Relaxed structures: Fm-3m HfC(100) on P21/c Ba3As14(001)

8 cells of HfC(100) on 1 of Ba3As14(001), with [011] along [100]; the film is strained by +5.0% and +4.4% in the plane and −1.6% along its normal. The learned potential PET-MAD placed the film on the substrate, for up to three pairs of terminations. DFT then relaxed up to 6 Å on each side of the interface, with the rest of the substrate held and the rest of the film rigid, and the same atoms of each slab alone.

The interface (70 As, 15 Ba, 40 C and 40 Hf atoms), relaxed in r2SCAN+rVV10:
165
Lattice="6.8782 0 0 0 13.6813 0 0 0 53.76" pbc="T T F"
As 2.938 2.394 7.456
As 4.498 4.131 7.706
As 4.128 0.272 7.777
As 6.38 0.873 8.064
As 6.065 3.023 9.152
As 2.968 1.213 9.746
Ba 2.201 4.527 10.023
As 4.574 2.401 11.018
Ba 0.149 0.08 11.189
As 2.186 11.069 11.488
As 3.774 12.559 12.476
As 0.848 3.049 12.606
As 6.142 4.858 12.631
Ba 4.745 9.083 12.809
As 2.92 6.112 12.994
As 0.65 6.886 13.076
As 0.808 10.695 13.453
As 2.565 3.901 14.058
As 2.634 0.049 14.393
As 0.395 12.864 14.497
As 2.517 9.876 14.945
As 4.06 11.727 14.87
Ba 5.495 2.136 14.979
As 6.44 5.762 14.987
As 1.138 4.287 16.005
Ba 3.391 6.841 16.264
As 5.644 9.394 16.524
As 0.342 7.919 17.542
Ba 1.287 11.545 17.549
As 4.265 3.805 17.584
As 2.722 1.954 17.659
As 6.387 0.817 18.032
As 4.148 13.632 18.135
As 4.247 9.832 18.482
As 5.991 2.991 19.079
As 6.089 6.791 19.427
As 3.85 7.658 19.53
As 0.637 8.795 19.903
As 3.017 1.078 20.02
Ba 2.072 4.705 20.013
As 5.972 10.646 19.978
As 4.593 2.554 21.038
Ba 6.846 0 21.298
As 2.221 11.128 21.557
As 0.842 3.035 22.617
Ba 4.742 8.977 22.582
As 3.797 12.603 22.575
As 6.177 4.887 22.692
As 2.964 6.024 23.065
As 0.725 6.89 23.169
As 0.824 10.69 23.516
As 2.567 3.85 24.113
As 2.666 0.049 24.461
As 0.427 12.864 24.564
As 4.092 11.727 24.937
Ba 5.527 2.136 25.047
As 2.549 9.876 25.012
As 6.472 5.762 25.054
As 1.17 4.287 26.072
Ba 3.423 6.841 26.331
As 5.676 9.394 26.591
As 0.374 7.919 27.609
Ba 1.319 11.545 27.616
As 2.754 1.954 27.726
As 4.297 3.805 27.651
As 6.419 0.817 28.099
As 4.158 0.007 28.318
As 4.271 9.765 28.586
As 6.033 2.998 29.117
As 6.162 6.771 29.501
As 3.906 7.584 29.656
Ba 2.094 4.615 29.819
As 0.708 8.781 29.954
As 6.025 10.613 30.023
As 3.07 1.19 30.21
As 4.729 2.669 31.127
Ba 6.8 13.572 31.397
As 2.16 11.019 31.632
As 3.589 12.846 32.264
Ba 4.725 9.368 32.739
As 0.813 10.914 33.706
As 4.316 12.275 34.481
As 0.277 13.142 34.56
As 2.5 0.598 35.327
As 2.703 10.46 35.295
C 2.135 10.813 37.131
C 2.162 0.552 37.236
C 5.607 3.94 37.231
C 2.159 3.982 37.231
C 2.167 7.329 37.229
C 5.606 7.372 37.21
C 5.624 10.772 37.239
C 5.598 0.562 37.254
Hf 0.404 2.303 37.309
Hf 3.928 2.304 37.3
Hf 3.872 5.64 37.307
Hf 0.473 5.653 37.309
Hf 0.404 9.026 37.3
Hf 3.946 8.961 37.299
Hf 0.348 12.502 37.258
Hf 3.951 12.514 37.282
Hf 2.165 0.513 39.482
Hf 5.61 0.535 39.515
C 0.449 2.24 39.464
C 3.888 2.248 39.472
Hf 2.175 3.94 39.514
Hf 5.607 3.961 39.523
C 0.443 5.661 39.476
C 3.896 5.655 39.475
Hf 5.612 7.343 39.526
Hf 2.171 7.367 39.511
C 0.458 9.076 39.453
C 3.883 9.071 39.471
Hf 2.177 10.785 39.488
Hf 5.608 10.782 39.508
C 0.454 12.489 39.474
C 3.878 12.489 39.465
C 2.168 0.526 41.77
C 5.607 0.526 41.77
Hf 0.449 2.236 41.77
Hf 3.888 2.236 41.77
C 2.168 3.946 41.77
C 5.607 3.946 41.77
Hf 0.449 5.656 41.77
Hf 3.888 5.656 41.77
C 2.168 7.366 41.77
C 5.607 7.366 41.77
Hf 0.449 9.076 41.77
Hf 3.888 9.076 41.77
C 2.168 10.787 41.77
C 5.607 10.787 41.77
Hf 0.449 12.497 41.77
Hf 3.888 12.497 41.77
Hf 2.17 0.527 44.028
Hf 5.609 0.527 44.028
Hf 2.17 3.948 44.028
Hf 5.609 3.948 44.028
Hf 2.17 7.368 44.028
Hf 5.609 7.368 44.028
Hf 2.17 10.788 44.028
Hf 5.609 10.788 44.028
C 0.445 2.233 44.066
C 3.885 2.233 44.066
C 0.445 5.654 44.066
C 3.885 5.654 44.066
C 0.445 9.074 44.066
C 3.885 9.074 44.066
C 0.445 12.494 44.066
C 3.885 12.494 44.066
Hf 0.449 2.236 46.241
Hf 3.888 2.236 46.241
Hf 0.449 5.656 46.241
Hf 3.888 5.656 46.241
Hf 0.449 9.077 46.241
Hf 3.888 9.077 46.241
Hf 0.449 12.497 46.241
Hf 3.888 12.497 46.241
C 2.167 0.521 46.309
C 5.606 0.521 46.309
C 2.167 3.942 46.309
C 5.606 3.942 46.309
C 2.167 7.362 46.309
C 5.606 7.362 46.309
C 2.167 10.783 46.309
C 5.606 10.783 46.309

The strained slab of Fm-3m HfC(100) alone (40 C and 40 Hf atoms), relaxed in r2SCAN+rVV10:
80
Lattice="6.8782 0 0 0 13.6813 0 0 0 22.4" pbc="T T F"
C 2.172 0.529 6.672
C 5.611 0.529 6.672
Hf 0.454 2.241 6.73
Hf 3.893 2.241 6.73
C 2.172 3.949 6.672
C 5.611 3.949 6.672
Hf 0.454 5.661 6.73
Hf 3.893 5.661 6.73
C 2.172 7.37 6.672
C 5.611 7.37 6.672
Hf 0.454 9.082 6.73
Hf 3.893 9.082 6.73
C 2.172 10.79 6.672
C 5.611 10.79 6.672
Hf 0.454 12.502 6.73
Hf 3.893 12.502 6.73
Hf 2.174 0.531 8.927
Hf 5.613 0.531 8.927
C 0.454 2.24 8.908
C 3.893 2.24 8.908
Hf 2.174 3.951 8.927
Hf 5.613 3.951 8.927
C 0.454 5.661 8.908
C 3.893 5.661 8.908
Hf 2.174 7.371 8.927
Hf 5.613 7.371 8.927
C 0.454 9.081 8.908
C 3.893 9.081 8.908
Hf 2.174 10.792 8.927
Hf 5.613 10.792 8.927
C 0.454 12.501 8.908
C 3.893 12.501 8.908
C 2.174 0.531 11.2
C 5.613 0.531 11.2
Hf 0.454 2.241 11.2
Hf 3.893 2.241 11.2
C 2.174 3.951 11.2
C 5.613 3.951 11.2
Hf 0.454 5.661 11.2
Hf 3.893 5.661 11.2
C 2.174 7.371 11.2
C 5.613 7.371 11.2
Hf 0.454 9.082 11.2
Hf 3.893 9.082 11.2
C 2.174 10.792 11.2
C 5.613 10.792 11.2
Hf 0.454 12.502 11.2
Hf 3.893 12.502 11.2
Hf 2.175 0.532 13.457
Hf 5.615 0.532 13.457
C 0.451 2.238 13.496
C 3.89 2.238 13.496
Hf 2.175 3.953 13.457
Hf 5.615 3.953 13.457
C 0.451 5.659 13.496
C 3.89 5.659 13.496
Hf 2.175 7.373 13.457
Hf 5.615 7.373 13.457
C 0.451 9.079 13.496
C 3.89 9.079 13.496
Hf 2.175 10.793 13.457
Hf 5.615 10.793 13.457
C 0.451 12.499 13.496
C 3.89 12.499 13.496
C 2.172 0.527 15.739
C 5.611 0.527 15.739
Hf 0.454 2.241 15.67
Hf 3.893 2.241 15.67
C 2.172 3.947 15.739
C 5.611 3.947 15.739
Hf 0.454 5.662 15.67
Hf 3.893 5.662 15.67
C 2.172 7.367 15.739
C 5.611 7.367 15.739
Hf 0.454 9.082 15.67
Hf 3.893 9.082 15.67
C 2.172 10.788 15.739
C 5.611 10.788 15.739
Hf 0.454 12.502 15.67
Hf 3.893 12.502 15.67
